Relaxed structures from a DFT study of Ru on Mo's site at the 1/2⟨111⟩ edge dislocation in Mo (Im-3m)

They can include metastable forms and reference structures, such as a clean host or a free molecule. Learned potentials proposed many of the starting structures, and made any amorphous part.

The defect in the dipole's cell (Mo608Ru), relaxed in PBEsol with the first 427 atoms held:
609
Lattice="39.4671 0 0 0.48 30.9928 -2.5555 0 0 7.6665" pbc="T T T"
Mo 0.737 15.525 -1.279
Mo 3.352 15.666 -1.283
Mo 16.553 15.688 -1.271
Mo 5.978 15.79 -1.285
Mo 13.926 15.808 -1.269
Mo 8.623 15.868 -1.281
Mo 11.278 15.875 -1.274
Mo 29.684 19.533 -1.282
Mo 27.104 19.623 -1.289
Mo 32.266 19.604 -1.273
Mo 24.531 19.795 -1.278
Mo 34.839 19.768 -1.281
Mo 37.435 19.928 -1.289
Mo 21.933 19.953 -1.27
Mo 0.596 20.058 -1.292
Mo 19.305 20.083 -1.265
Mo 3.249 20.169 -1.292
Mo 16.651 20.191 -1.264
Mo 5.921 20.255 -1.288
Mo 8.605 20.305 -1.281
Mo 11.294 20.31 -1.274
Mo 13.979 20.27 -1.267
Mo 27.971 24.166 -1.327
Mo 25.057 24.304 -1.307
Mo 22.265 24.427 -1.293
Mo 37.087 24.398 -1.264
Mo 19.516 24.539 -1.283
Mo 39.84 24.508 -1.276
Mo 3.116 24.606 -1.279
Mo 16.776 24.633 -1.279
Mo 5.853 24.684 -1.278
Mo 8.585 24.732 -1.278
Mo 11.314 24.739 -1.277
Mo 14.043 24.704 -1.277
Mo 28.253 28.445 -1.284
Mo 31.094 28.434 -1.273
Mo 33.944 28.545 -1.273
Mo 25.401 28.574 -1.285
Mo 22.545 28.731 -1.287
Mo 36.798 28.696 -1.271
Mo 39.632 28.833 -1.274
Mo 19.711 28.874 -1.284
Mo 2.982 28.958 -1.275
Mo 16.897 29.002 -1.282
Mo 5.782 29.067 -1.276
Mo 8.563 29.141 -1.276
Mo 14.105 29.103 -1.283
Mo 11.332 29.156 -1.281
Mo 31.349 24.154 -1.236
Mo 34.287 24.279 -1.249
Mo 7.921 9.15 -0.061
Mo 0.536 0.027 -0.001
Mo 17.433 0.123 -0.001
Mo 3.369 0.162 -0.002
Mo 6.193 0.287 -0.003
Mo 14.602 0.259 -0.001
Mo 8.998 0.365 -0.001
Mo 11.792 0.355 -0.001
Mo 37.024 4.211 -0.005
Mo 0.342 4.321 -0.009
Mo 3.151 4.448 -0.015
Mo 6.005 4.602 -0.018
Mo 14.806 4.567 0.015
Mo 11.882 4.737 0
Mo 8.942 4.756 -0.001
Mo 36.887 8.604 0.007
Mo 39.581 8.703 0.005
Mo 2.783 8.817 0
Mo 5.402 8.957 -0.021
Mo 10.372 9.237 0.008
Mo 36.768 13.08 0.011
Mo 39.395 13.207 0.009
Mo 2.541 13.349 0.006
Mo 5.145 13.5 0.004
Mo 7.76 13.626 0.002
Mo 13.021 13.609 -0.001
Mo 10.391 13.67 0
Mo 34.056 17.456 -0.006
Mo 36.662 17.604 -0.008
Mo 39.271 17.75 -0.011
Mo 2.426 17.883 -0.013
Mo 18.353 17.864 0.012
Mo 5.066 17.995 -0.012
Mo 15.719 17.981 0.014
Mo 7.724 18.072 -0.007
Mo 10.396 18.096 0.002
Mo 13.065 18.064 0.01
Mo 28.889 21.777 -0.039
Mo 31.322 21.8 0.047
Mo 26.404 21.953 -0.046
Mo 33.816 21.99 0.031
Mo 23.836 22.123 -0.01
Mo 36.407 22.143 0.001
Mo 21.19 22.253 0.002
Mo 39.064 22.264 -0.007
Mo 2.286 22.367 -0.008
Mo 15.813 22.448 0.007
Mo 18.508 22.36 0.006
Mo 4.986 22.452 -0.007
Mo 7.693 22.509 -0.004
Mo 10.401 22.529 0.001
Mo 13.109 22.507 0.004
Mo 30.154 26.221 -0.002
Mo 27.205 26.314 -0.014
Mo 33.105 26.345 0.016
Mo 24.314 26.489 -0.017
Mo 35.979 26.508 0.014
Mo 21.483 26.634 -0.013
Mo 38.8 26.642 0.008
Mo 2.124 26.756 0.004
Mo 18.688 26.756 -0.007
Mo 4.898 26.854 0.002
Mo 7.657 26.924 0.001
Mo 10.407 26.95 0
Mo 13.156 26.926 -0.003
Mo 15.914 26.857 -0.004
Mo 32.944 30.681 0
Mo 35.763 30.797 -0.001
Mo 38.594 30.931 -0.001
Mo 12.836 9.119 0.058
Mo 4.847 6.682 1.25
Mo 7.726 6.818 1.226
Mo 26.007 24.257 1.242
Mo 36.157 2.006 1.274
Mo 38.969 2.127 1.272
Mo 2.33 2.26 1.269
Mo 5.179 2.408 1.269
Mo 8.033 2.543 1.271
Mo 13.721 2.477 1.281
Mo 10.875 2.571 1.279
Mo 36.044 6.367 1.277
Mo 38.785 6.46 1.275
Mo 2.066 6.567 1.267
Mo 14.068 6.742 1.31
Mo 11.056 6.852 1.3
Mo 35.934 10.801 1.29
Mo 38.594 10.906 1.29
Mo 1.764 11.03 1.288
Mo 4.369 11.178 1.281
Mo 6.945 11.353 1.271
Mo 12.107 11.42 1.286
Mo 9.524 11.462 1.274
Mo 35.846 15.293 1.283
Mo 38.463 15.43 1.279
Mo 1.608 15.573 1.275
Mo 4.225 15.71 1.271
Mo 6.857 15.822 1.271
Mo 14.804 15.772 1.287
Mo 9.509 15.879 1.276
Mo 12.163 15.86 1.284
Mo 30.546 19.54 1.279
Mo 27.963 19.579 1.267
Mo 25.39 19.734 1.272
Mo 33.125 19.651 1.282
Mo 35.701 19.825 1.271
Mo 22.803 19.905 1.283
Mo 20.184 20.042 1.288
Mo 38.308 19.973 1.265
Mo 1.477 20.097 1.264
Mo 4.138 20.201 1.263
Mo 14.872 20.248 1.29
Mo 17.538 20.157 1.291
Mo 6.814 20.276 1.27
Mo 9.502 20.311 1.276
Mo 12.19 20.302 1.284
Mo 29.027 24.149 1.255
Mo 32.351 24.185 1.327
Mo 35.228 24.321 1.302
Mo 23.188 24.387 1.257
Mo 38.007 24.436 1.286
Mo 1.288 24.542 1.279
Mo 20.43 24.503 1.27
Mo 4.029 24.635 1.277
Mo 17.689 24.604 1.276
Mo 6.765 24.704 1.276
Mo 9.495 24.739 1.278
Mo 12.223 24.732 1.278
Mo 14.953 24.684 1.278
Mo 29.2 28.429 1.274
Mo 26.354 28.522 1.272
Mo 32.042 28.46 1.282
Mo 34.896 28.595 1.284
Mo 23.495 28.68 1.269
Mo 37.745 28.743 1.284
Mo 20.653 28.828 1.27
Mo 1.106 28.876 1.282
Mo 3.917 28.997 1.28
Mo 17.833 28.961 1.272
Mo 6.712 29.097 1.28
Mo 12.255 29.145 1.275
Mo 15.033 29.074 1.272
Mo 9.486 29.154 1.278
Mo 37.95 4.246 2.55
Mo 1.275 4.361 2.545
Mo 4.096 4.495 2.539
Mo 6.971 4.659 2.537
Mo 6.254 9.014 2.521
Mo 8.748 9.203 2.507
Mo 34.926 17.504 2.549
Mo 37.531 17.654 2.547
Mo 0.676 17.796 2.544
Mo 3.303 17.923 2.542
Mo 5.95 18.025 2.544
Mo 29.695 21.763 2.547
Mo 27.233 21.879 2.495
Mo 24.703 22.072 2.538
Mo 0.491 22.3 2.548
Mo 3.185 22.398 2.547
Mo 5.887 22.475 2.549
Mo 25.269 26.432 2.539
Mo 22.421 26.589 2.541
Mo 19.617 26.718 2.547
Mo 1.48 0.072 2.554
Mo 4.312 0.206 2.554
Mo 15.544 0.216 2.554
Mo 7.13 0.321 2.553
Mo 12.727 0.331 2.556
Mo 9.93 0.373 2.554
Mo 35.176 4.148 2.552
Mo 12.871 4.684 2.567
Mo 9.923 4.78 2.555
Mo 37.787 8.635 2.562
Mo 1.008 8.739 2.56
Mo 3.665 8.86 2.552
Mo 13.665 9.045 2.599
Mo 11.18 9.222 2.593
Mo 37.646 13.12 2.566
Mo 0.801 13.253 2.564
Mo 3.409 13.399 2.561
Mo 6.015 13.547 2.559
Mo 13.892 13.569 2.553
Mo 8.635 13.652 2.557
Mo 11.269 13.661 2.556
Mo 32.312 17.377 2.552
Mo 19.227 17.82 2.566
Mo 16.6 17.945 2.569
Mo 13.952 18.041 2.567
Mo 8.614 18.086 2.55
Mo 11.287 18.092 2.56
Mo 32.148 21.854 2.614
Mo 34.668 22.046 2.574
Mo 22.076 22.214 2.556
Mo 37.289 22.186 2.553
Mo 19.405 22.326 2.561
Mo 16.712 22.421 2.562
Mo 8.596 22.52 2.553
Mo 11.304 22.526 2.557
Mo 14.012 22.491 2.56
Mo 31.135 26.246 2.554
Mo 28.195 26.261 2.554
Mo 34.071 26.401 2.572
Mo 36.924 26.555 2.568
Mo 39.732 26.682 2.562
Mo 3.05 26.791 2.558
Mo 16.837 26.826 2.55
Mo 5.819 26.882 2.557
Mo 8.574 26.938 2.556
Mo 11.323 26.948 2.554
Mo 14.074 26.907 2.552
Mo 33.881 30.716 2.556
Mo 36.706 30.841 2.555
Mo 39.539 30.976 2.555
Mo 34.292 1.935 3.829
Mo 37.092 2.045 3.829
Mo 0.443 2.17 3.827
Mo 3.277 2.308 3.824
Mo 14.674 2.425 3.839
Mo 6.132 2.458 3.825
Mo 8.98 2.568 3.826
Mo 11.822 2.555 3.837
Mo 36.957 6.397 3.832
Mo 0.233 6.494 3.828
Mo 2.987 6.605 3.816
Mo 5.788 6.724 3.801
Mo 8.73 6.847 3.791
Mo 36.823 10.834 3.845
Mo 39.476 10.945 3.845
Mo 2.636 11.076 3.842
Mo 5.231 11.236 3.833
Mo 7.805 11.399 3.826
Mo 12.967 11.376 3.841
Mo 10.387 11.468 3.835
Mo 34.094 15.213 3.839
Mo 36.719 15.337 3.837
Mo 39.334 15.478 3.833
Mo 2.48 15.62 3.828
Mo 15.679 15.732 3.841
Mo 5.101 15.752 3.825
Mo 7.739 15.848 3.828
Mo 13.045 15.837 3.841
Mo 10.394 15.881 3.835
Mo 28.822 19.548 3.825
Mo 31.406 19.565 3.838
Mo 26.245 19.673 3.825
Mo 33.982 19.707 3.835
Mo 23.668 19.852 3.836
Mo 36.566 19.879 3.825
Mo 21.06 19.999 3.843
Mo 39.184 20.016 3.82
Mo 2.362 20.134 3.819
Mo 18.423 20.121 3.846
Mo 5.028 20.23 3.821
Mo 15.762 20.221 3.846
Mo 7.709 20.293 3.827
Mo 10.398 20.313 3.834
Mo 13.085 20.288 3.841
Mo 30.25 24.149 3.846
Mo 26.979 24.205 3.786
Mo 24.119 24.346 3.808
Mo 21.346 24.466 3.824
Mo 38.925 24.473 3.838
Mo 2.202 24.575 3.833
Mo 18.602 24.572 3.83
Mo 4.942 24.661 3.832
Mo 7.675 24.72 3.832
Mo 10.405 24.741 3.833
Mo 13.133 24.72 3.833
Mo 15.864 24.66 3.832
Mo 30.148 28.426 3.835
Mo 27.305 28.478 3.828
Mo 32.991 28.498 3.837
Mo 24.448 28.627 3.825
Mo 35.848 28.646 3.84
Mo 21.598 28.781 3.825
Mo 38.689 28.789 3.839
Mo 2.045 28.918 3.836
Mo 18.771 28.919 3.827
Mo 4.851 29.034 3.835
Mo 15.964 29.04 3.828
Mo 7.638 29.122 3.835
Mo 13.179 29.128 3.829
Mo 10.409 29.159 3.832
Mo 12.106 6.833 3.881
Mo 33.33 24.232 3.87
Mo 36.161 24.359 3.853
Mo 2.425 0.117 5.11
Mo 5.254 0.248 5.109
Mo 16.488 0.17 5.109
Mo 8.065 0.348 5.109
Mo 13.663 0.298 5.111
Mo 10.86 0.369 5.109
Mo 36.099 4.179 5.106
Mo 38.878 4.283 5.103
Mo 2.211 4.403 5.099
Mo 5.047 4.546 5.093
Mo 13.843 4.626 5.127
Mo 7.948 4.712 5.099
Mo 10.895 4.772 5.108
Mo 38.685 8.668 5.117
Mo 1.898 8.776 5.114
Mo 4.54 8.907 5.101
Mo 7.095 9.082 5.061
Mo 9.574 9.234 5.087
Mo 35.888 13.042 5.121
Mo 38.521 13.163 5.121
Mo 1.672 13.3 5.119
Mo 4.277 13.45 5.115
Mo 14.762 13.523 5.107
Mo 6.886 13.59 5.114
Mo 12.146 13.64 5.111
Mo 9.513 13.667 5.112
Mo 33.185 17.413 5.106
Mo 35.794 17.554 5.105
Mo 38.4 17.703 5.101
Mo 1.55 17.84 5.099
Mo 17.478 17.906 5.124
Mo 4.184 17.96 5.098
Mo 14.837 18.013 5.123
Mo 6.836 18.051 5.101
Mo 9.504 18.094 5.109
Mo 12.177 18.081 5.118
Mo 28.059 21.819 5.053
Mo 30.495 21.768 5.135
Mo 25.558 22.018 5.081
Mo 35.532 22.096 5.119
Mo 22.958 22.17 5.108
Mo 38.174 22.226 5.106
Mo 1.388 22.334 5.103
Mo 20.299 22.291 5.116
Mo 4.085 22.426 5.103
Mo 17.611 22.392 5.118
Mo 6.79 22.494 5.105
Mo 9.499 22.527 5.11
Mo 12.207 22.519 5.113
Mo 14.913 22.471 5.117
Mo 29.181 26.228 5.112
Mo 32.129 26.291 5.121
Mo 26.233 26.372 5.093
Mo 23.365 26.541 5.095
Mo 35.029 26.457 5.126
Mo 37.864 26.6 5.121
Mo 1.196 26.72 5.116
Mo 20.548 26.677 5.101
Mo 3.974 26.824 5.113
Mo 17.761 26.792 5.105
Mo 6.739 26.905 5.112
Mo 9.491 26.947 5.111
Mo 12.239 26.94 5.108
Mo 14.993 26.884 5.107
Mo 32.009 30.654 5.112
Mo 34.821 30.755 5.111
Mo 37.65 30.886 5.111
Mo 12.011 9.179 5.168
Mo 32.975 21.922 5.159
Mo 6.746 6.771 6.35
Mo 35.223 1.969 6.385
Mo 38.03 2.085 6.383
Mo 1.385 2.214 6.382
Mo 4.227 2.357 6.38
Mo 15.628 2.372 6.396
Mo 7.084 2.505 6.384
Mo 12.77 2.521 6.391
Mo 9.927 2.575 6.386
Mo 37.871 6.428 6.387
Mo 1.149 6.53 6.381
Mo 3.913 6.644 6.367
Mo 13.098 6.794 6.433
Mo 9.837 6.851 6.375
Mo 37.71 10.868 6.401
Mo 0.888 10.987 6.401
Mo 3.505 11.125 6.396
Mo 6.089 11.297 6.385
Mo 13.826 11.325 6.396
Mo 8.665 11.438 6.381
Mo 11.248 11.452 6.396
Mo 34.971 15.251 6.394
Mo 37.592 15.383 6.391
Mo 19.166 15.546 -1.275
Mo 25.999 4.096 0.003
Mo 28.744 4.061 -0.004
Mo 31.497 4.064 -0.001
Mo 34.254 4.12 -0.003
Mo 23.236 4.17 0.008
Mo 20.461 4.284 0.006
Mo 17.656 4.411 0.012
Mo 26.066 8.508 0.014
Mo 28.758 8.474 0.007
Mo 31.473 8.481 0.004
Mo 34.185 8.527 0.006
Mo 23.377 8.578 -0.044
Mo 20.673 8.673 -0.01
Mo 17.997 8.785 -0.004
Mo 15.369 8.926 0.015
Mo 28.779 12.9 -0.011
Mo 31.456 12.915 0.005
Mo 26.118 12.953 -0.013
Mo 34.121 12.977 0.01
Mo 23.47 13.06 -0.01
Mo 20.846 13.176 -0.012
Mo 18.233 13.319 -0.008
Mo 15.631 13.473 -0.004
Mo 28.802 17.338 -0.002
Mo 31.436 17.349 -0.004
Mo 26.179 17.429 0
Mo 23.573 17.576 0.003
Mo 20.97 17.726 0.008
Mo 30.144 30.629 -0.001
Mo 27.349 30.668 -0.002
Mo 24.531 30.784 -0.001
Mo 21.697 30.924 -0.001
Mo 30.586 1.849 1.275
Mo 25.041 1.926 1.281
Mo 27.819 1.857 1.28
Mo 33.362 1.905 1.274
Mo 22.243 2.04 1.281
Mo 19.424 2.172 1.285
Mo 16.581 2.319 1.284
Mo 25.121 6.322 1.278
Mo 27.847 6.271 1.279
Mo 30.576 6.263 1.279
Mo 33.307 6.298 1.278
Mo 22.389 6.399 1.277
Mo 19.646 6.497 1.281
Mo 16.888 6.613 1.295
Mo 25.2 10.747 1.264
Mo 27.878 10.696 1.273
Mo 30.568 10.688 1.28
Mo 33.256 10.725 1.286
Mo 22.537 10.84 1.261
Mo 19.89 10.955 1.263
Mo 17.27 11.093 1.269
Mo 14.682 11.264 1.28
Mo 27.908 15.137 1.271
Mo 30.562 15.12 1.276
Mo 25.268 15.227 1.268
Mo 33.214 15.18 1.283
Mo 22.647 15.354 1.271
Mo 20.036 15.497 1.278
Mo 17.426 15.642 1.284
Mo 21.576 8.638 2.539
Mo 24.255 8.553 2.53
Mo 18.886 8.745 2.549
Mo 27.008 12.94 2.541
Mo 24.354 13.014 2.541
Mo 21.723 13.127 2.547
Mo 19.103 13.27 2.545
Mo 18.379 0.076 2.554
Mo 24.162 4.147 2.559
Mo 26.92 4.069 2.554
Mo 29.665 4.053 2.555
Mo 32.416 4.078 2.553
Mo 21.395 4.252 2.566
Mo 18.594 4.365 2.565
Mo 15.763 4.51 2.57
Mo 26.947 8.493 2.587
Mo 29.667 8.472 2.557
Mo 32.38 8.492 2.56
Mo 35.086 8.55 2.562
Mo 16.236 8.875 2.561
Mo 29.674 12.902 2.554
Mo 32.347 12.93 2.562
Mo 35.005 13.008 2.566
Mo 16.498 13.422 2.551
Mo 29.681 17.33 2.553
Mo 27.051 17.39 2.555
Mo 24.441 17.523 2.558
Mo 21.839 17.677 2.562
Mo 28.282 30.646 2.554
Mo 31.076 30.637 2.555
Mo 25.473 30.74 2.554
Mo 22.643 30.877 2.555
Mo 28.742 1.845 3.834
Mo 25.969 1.899 3.837
Mo 31.51 1.861 3.83
Mo 23.179 1.998 3.837
Mo 20.366 2.127 3.838
Mo 17.531 2.268 3.84
Mo 26.036 6.283 3.824
Mo 28.756 6.264 3.836
Mo 31.485 6.271 3.834
Mo 34.22 6.318 3.833
Mo 23.32 6.39 3.846
Mo 20.562 6.463 3.835
Mo 17.81 6.572 3.844
Mo 26.097 10.742 3.814
Mo 28.772 10.688 3.833
Mo 31.464 10.696 3.837
Mo 34.152 10.747 3.843
Mo 23.437 10.785 3.829
Mo 20.77 10.914 3.818
Mo 18.139 11.045 3.822
Mo 15.541 11.203 3.831
Mo 28.793 15.124 3.828
Mo 31.448 15.133 3.834
Mo 26.145 15.189 3.824
Mo 23.518 15.309 3.825
Mo 20.906 15.449 3.83
Mo 18.297 15.594 3.837
Mo 15.019 6.694 3.859
Mo 19.325 0.028 5.11
Mo 25.082 4.121 5.114
Mo 27.833 4.064 5.113
Mo 30.581 4.056 5.109
Mo 33.334 4.097 5.108
Mo 22.317 4.211 5.115
Mo 19.529 4.324 5.119
Mo 16.712 4.458 5.125
Ru 25.16 8.528 5.106
Mo 27.882 8.479 5.111
Mo 30.58 8.474 5.116
Mo 33.28 8.508 5.116
Mo 22.448 8.607 5.1
Mo 35.987 8.576 5.118
Mo 19.77 8.708 5.1
Mo 17.116 8.829 5.111
Mo 14.513 8.981 5.137
Mo 27.893 12.916 5.103
Mo 30.566 12.905 5.112
Mo 25.235 12.981 5.097
Mo 33.234 12.95 5.119
Mo 22.596 13.09 5.097
Mo 19.974 13.223 5.1
Mo 17.366 13.37 5.104
Mo 30.558 17.334 5.108
Mo 27.925 17.358 5.11
Mo 25.309 17.475 5.113
Mo 22.706 17.627 5.116
Mo 20.099 17.773 5.12
Mo 29.214 30.632 5.111
Mo 26.411 30.702 5.109
Mo 23.586 30.829 5.111
Mo 20.751 30.973 5.11
Mo 29.664 1.843 6.389
Mo 26.895 1.873 6.391
Mo 32.435 1.881 6.385
Mo 24.112 1.962 6.392
Mo 21.305 2.081 6.393
Mo 18.479 2.219 6.395
Mo 24.207 6.326 6.399
Mo 26.922 6.302 6.377
Mo 29.666 6.262 6.389
Mo 32.398 6.281 6.39
Mo 35.131 6.341 6.389
Mo 21.478 6.43 6.387
Mo 18.731 6.535 6.395
Mo 15.956 6.652 6.411
Mo 26.967 10.687 6.368
Mo 29.671 10.686 6.388
Mo 32.362 10.709 6.395
Mo 24.305 10.79 6.382
Mo 35.043 10.772 6.4
Mo 21.654 10.875 6.371
Mo 19.014 10.999 6.376
Mo 16.403 11.146 6.383
Mo 29.677 15.117 6.386
Mo 27.026 15.161 6.38
Mo 32.331 15.153 6.392
Mo 24.393 15.264 6.379
Mo 21.775 15.403 6.384

The defect in the perfect supercell (Mo215Ru), relaxed in PBEsol with the first 40 atoms held:
216
Lattice="21.6841 0 0 10.8421 19.9182 3.8332 0 0 7.6665" pbc="T T T"
Mo 13.553 0 0
Mo 14.456 0 2.556
Mo 14.456 8.853 2.556
Mo 9.035 13.279 2.556
Mo 11.746 13.279 2.556
Mo 14.456 13.279 2.556
Mo 17.167 13.279 2.556
Mo 13.553 2.213 3.833
Mo 13.553 6.639 3.833
Mo 13.553 11.066 3.833
Mo 21.684 15.492 3.833
Mo 24.395 15.492 3.833
Mo 27.105 15.492 3.833
Mo 12.649 0 5.111
Mo 12.649 8.853 5.111
Mo 9.939 13.279 5.111
Mo 12.649 13.279 5.111
Mo 15.36 13.279 5.111
Mo 18.07 13.279 5.111
Mo 23.491 17.705 5.111
Mo 26.202 17.705 5.111
Mo 11.746 11.066 6.389
Mo 14.456 11.066 6.389
Mo 19.877 15.492 6.389
Mo 22.588 15.492 6.389
Mo 25.298 15.492 6.389
Mo 28.009 15.492 6.389
Mo 13.553 8.853 7.667
Mo 10.842 13.279 7.667
Mo 13.553 13.279 7.667
Mo 16.263 13.279 7.667
Mo 24.395 17.705 7.667
Mo 12.649 11.066 8.944
Mo 15.36 11.066 8.944
Mo 20.781 15.492 8.944
Mo 23.491 15.492 8.944
Mo 26.202 15.492 8.944
Mo 28.912 15.492 8.944
Mo 22.588 17.705 10.222
Mo 25.298 17.705 10.222
Mo 0.002 0.003 0.001
Mo 2.711 0.007 0.001
Mo 5.419 0.004 0.001
Mo 8.13 0.002 0
Mo 10.842 0.001 0
Mo 16.264 0.001 0
Mo 18.976 0.001 0.001
Mo 1.802 2.198 1.29
Mo 4.496 2.239 1.266
Mo 7.224 2.216 1.279
Mo 9.938 2.212 1.28
Mo 12.649 2.214 1.278
Mo 15.36 2.213 1.278
Mo 18.073 2.214 1.277
Mo 20.785 2.216 1.275
Mo 7.226 6.638 1.279
Mo 9.938 6.64 1.28
Mo 12.649 6.639 1.278
Mo 15.36 6.639 1.278
Mo 18.073 6.638 1.277
Mo 23.486 6.653 1.289
Mo 22.604 4.425 2.52
Mo 3.614 0.005 2.557
Mo 6.318 0.011 2.551
Mo 9.033 0.001 2.557
Mo 11.745 0 2.556
Mo 17.168 0.001 2.556
Mo 19.88 0.003 2.556
Mo 3.619 4.427 2.578
Mo 6.313 4.427 2.564
Mo 9.032 4.427 2.557
Mo 11.745 4.426 2.557
Mo 14.457 4.426 2.555
Mo 17.167 4.426 2.554
Mo 19.881 4.427 2.555
Mo 6.318 8.844 2.551
Mo 25.297 8.848 2.557
Mo 9.034 8.852 2.557
Mo 11.745 8.853 2.556
Mo 17.167 8.852 2.556
Mo 19.879 8.85 2.555
Mo 22.586 8.857 2.559
Mo 19.877 13.278 2.555
Mo 22.587 13.278 2.556
Mo 25.298 13.278 2.555
Mo 28.009 13.278 2.556
Mo 2.711 2.219 3.835
Mo 5.418 2.216 3.836
Mo 8.13 2.216 3.836
Mo 10.841 2.213 3.834
Mo 16.264 2.213 3.833
Mo 18.976 2.215 3.833
Mo 21.688 2.215 3.834
Mo 5.418 6.638 3.834
Mo 8.13 6.638 3.835
Mo 10.841 6.639 3.834
Mo 16.264 6.639 3.833
Mo 18.976 6.637 3.833
Mo 21.688 6.637 3.833
Mo 24.395 6.634 3.835
Mo 8.13 11.064 3.832
Mo 10.842 11.066 3.833
Mo 16.263 11.066 3.834
Mo 18.976 11.064 3.835
Mo 21.684 11.063 3.834
Mo 24.395 11.066 3.833
Mo 27.104 11.063 3.834
Mo 10.843 15.493 3.834
Mo 13.553 15.492 3.834
Mo 16.263 15.493 3.834
Mo 18.973 15.493 3.834
Mo 29.816 15.493 3.833
Mo 1.809 0.005 5.112
Mo 7.226 0.003 5.112
Mo 9.938 0.001 5.111
Mo 15.361 0 5.111
Mo 18.072 0.001 5.11
Mo 20.788 0.009 5.117
Mo 4.502 4.428 5.149
Mo 7.225 4.426 5.113
Mo 9.939 4.427 5.113
Mo 12.649 4.426 5.112
Mo 15.361 4.426 5.11
Mo 18.074 4.426 5.111
Mo 20.793 4.425 5.105
Mo 23.487 4.426 5.091
Mo 20.788 8.842 5.117
Mo 23.491 8.848 5.111
Mo 7.226 8.85 5.112
Mo 9.938 8.852 5.112
Mo 15.361 8.852 5.111
Mo 18.072 8.852 5.11
Mo 26.204 8.858 5.108
Mo 7.228 13.278 5.111
Mo 20.781 13.278 5.111
Mo 23.492 13.278 5.111
Mo 26.202 13.279 5.111
Mo 9.939 17.705 5.112
Mo 12.65 17.709 5.112
Mo 15.359 17.707 5.111
Mo 18.07 17.707 5.111
Mo 20.779 17.706 5.111
Mo 28.913 17.706 5.112
Mo 3.62 2.2 6.379
Mo 6.321 2.217 6.394
Mo 9.033 2.214 6.39
Mo 11.746 2.213 6.39
Mo 14.457 2.213 6.388
Mo 17.168 2.213 6.388
Mo 19.88 2.215 6.389
Mo 22.609 2.238 6.403
Mo 6.321 6.637 6.394
Mo 9.032 6.639 6.39
Mo 11.746 6.64 6.39
Mo 14.457 6.639 6.388
Mo 17.168 6.64 6.388
Mo 19.881 6.638 6.388
Mo 22.61 6.613 6.403
Mo 25.303 6.655 6.378
Mo 6.325 11.066 6.389
Mo 9.035 11.065 6.388
Mo 17.168 11.065 6.389
Mo 19.878 11.064 6.389
Mo 22.588 11.064 6.39
Mo 25.297 11.063 6.389
Mo 9.036 15.493 6.389
Mo 11.745 15.492 6.39
Mo 14.456 15.493 6.389
Mo 17.166 15.493 6.389
Mo 11.743 19.913 6.394
Ru 2.712 4.426 7.669
Mo 5.437 4.428 7.668
Mo 8.138 4.426 7.672
Mo 10.84 4.427 7.667
Mo 13.553 4.426 7.667
Mo 16.265 4.426 7.666
Mo 18.968 4.427 7.663
Mo 21.668 4.426 7.666
Mo 5.419 8.85 7.668
Mo 21.686 8.849 7.667
Mo 24.395 8.846 7.667
Mo 8.13 8.851 7.667
Mo 10.841 8.852 7.667
Mo 16.264 8.852 7.666
Mo 18.976 8.85 7.668
Mo 8.131 13.278 7.667
Mo 18.974 13.278 7.667
Mo 21.685 13.278 7.666
Mo 24.395 13.279 7.667
Mo 27.105 13.278 7.666
Mo 10.843 17.709 7.667
Mo 13.553 17.705 7.668
Mo 16.263 17.708 7.666
Mo 18.972 17.707 7.666
Mo 21.684 17.706 7.666
Mo 27.106 17.705 7.667
Mo 29.818 17.707 7.669
Mo 4.497 6.615 8.932
Mo 20.785 6.636 8.941
Mo 7.227 11.064 8.945
Mo 9.937 11.065 8.944
Mo 18.07 11.065 8.945
Mo 20.781 11.065 8.945
Mo 23.492 11.063 8.944
Mo 26.201 11.065 8.944
Mo 9.939 15.493 8.945
Mo 12.65 15.494 8.945
Mo 15.361 15.493 8.945
Mo 18.07 15.493 8.944
Mo 15.362 19.915 8.942
Mo 11.746 17.706 10.224
Mo 14.456 17.708 10.223
Mo 17.167 17.706 10.222
Mo 19.877 17.706 10.221
Mo 28.01 17.706 10.222
Mo 30.72 17.707 10.222
